Relaxed structures: Y2ZnGa3

In Y2ZnGa3, every Ga atom was replaced by Al or Ge. Each began in the structure of Y2ZnGa3, and the atoms and the lattice relaxed within its symmetry.

Y2ZnGa3 (P3m1), relaxed in r2SCAN:
{"group": "P3m1", "cell": {"a": 4.341, "c": 7.392}, "sites": [["Ga", "1b", "1/3", "2/3", 0.7708], ["Ga", "1c", "2/3", "1/3", 0.2538], ["Ga", "1c", "2/3", "1/3", 0.725], ["Y", "1a", 0, 0, 0.0014], ["Y", "1a", 0, 0, 0.4897], ["Zn", "1b", "1/3", "2/3", 0.2318]]}

Y2ZnGa3 (P3m1), relaxed in r2SCAN+SOC:
{"group": "P3m1", "cell": {"a": 4.337, "c": 7.408}, "sites": [["Ga", "1b", "1/3", "2/3", 0.7705], ["Ga", "1c", "2/3", "1/3", 0.2534], ["Ga", "1c", "2/3", "1/3", 0.7251], ["Y", "1a", 0, 0, 0.0015], ["Y", "1a", 0, 0, 0.4896], ["Zn", "1b", "1/3", "2/3", 0.2323]]}

Y2ZnAl3 (P3m1), relaxed in PBEsol:
{"group": "P3m1", "cell": {"a": 4.487, "c": 6.971}, "sites": [["Al", "1b", "1/3", "2/3", 0.7697], ["Al", "1c", "2/3", "1/3", 0.2602], ["Al", "1c", "2/3", "1/3", 0.7286], ["Y", "1a", 0, 0, 0.0017], ["Y", "1a", 0, 0, 0.4927], ["Zn", "1b", "1/3", "2/3", 0.2194]]}

Y2ZnAl3 (P3m1), relaxed in r2SCAN+SOC:
{"group": "P3m1", "cell": {"a": 4.504, "c": 7.104}, "sites": [["Al", "1b", "1/3", "2/3", 0.7688], ["Al", "1c", "2/3", "1/3", 0.2595], ["Al", "1c", "2/3", "1/3", 0.7298], ["Y", "1a", 0, 0, 0.0018], ["Y", "1a", 0, 0, 0.4926], ["Zn", "1b", "1/3", "2/3", 0.2198]]}

Y2ZnGe3 (P-6m2), relaxed in PBEsol:
{"group": "P-6m2", "cell": {"a": 4.207, "c": 7.797}, "sites": [["Ge", "1b", 0, 0, 0.5], ["Ge", "1c", "1/3", "2/3", 0], ["Ge", "1d", "1/3", "2/3", 0.5], ["Y", "2i", "2/3", "1/3", 0.2551], ["Zn", "1a", 0, 0, 0]]}

Y2ZnGe3 (P-6m2), relaxed in r2SCAN+SOC:
{"group": "P-6m2", "cell": {"a": 4.224, "c": 7.97}, "sites": [["Ge", "1b", 0, 0, 0.5], ["Ge", "1c", "1/3", "2/3", 0], ["Ge", "1d", "1/3", "2/3", 0.5], ["Y", "2i", "2/3", "1/3", 0.2566], ["Zn", "1a", 0, 0, 0]]}

Y2ZnAl3 (P3m1), held on the lattice of Y2ZnGa3, relaxed in r2SCAN:
{"group": "P3m1", "cell": {"a": 4.339, "c": 7.403}, "sites": [["Al", "1b", "1/3", "2/3", 0.7586], ["Al", "1c", "2/3", "1/3", 0.2527], ["Al", "1c", "2/3", "1/3", 0.7351], ["Y", "1a", 0, 0, 0.0015], ["Y", "1a", 0, 0, 0.491], ["Zn", "1b", "1/3", "2/3", 0.2335]]}

Y2ZnAl3 (P3m1), held on the lattice of Y2ZnGa3, relaxed in PBEsol:
{"group": "P3m1", "cell": {"a": 4.352, "c": 7.108}, "sites": [["Al", "1b", "1/3", "2/3", 0.7668], ["Al", "1c", "2/3", "1/3", 0.2575], ["Al", "1c", "2/3", "1/3", 0.7301], ["Y", "1a", 0, 0, 0.0021], ["Y", "1a", 0, 0, 0.4916], ["Zn", "1b", "1/3", "2/3", 0.2242]]}

Y2ZnAl3 (P3m1), held on the lattice of Y2ZnGa3, relaxed in r2SCAN+SOC:
{"group": "P3m1", "cell": {"a": 4.336, "c": 7.414}, "sites": [["Al", "1b", "1/3", "2/3", 0.7587], ["Al", "1c", "2/3", "1/3", 0.2527], ["Al", "1c", "2/3", "1/3", 0.7349], ["Y", "1a", 0, 0, 0.0016], ["Y", "1a", 0, 0, 0.4909], ["Zn", "1b", "1/3", "2/3", 0.2336]]}
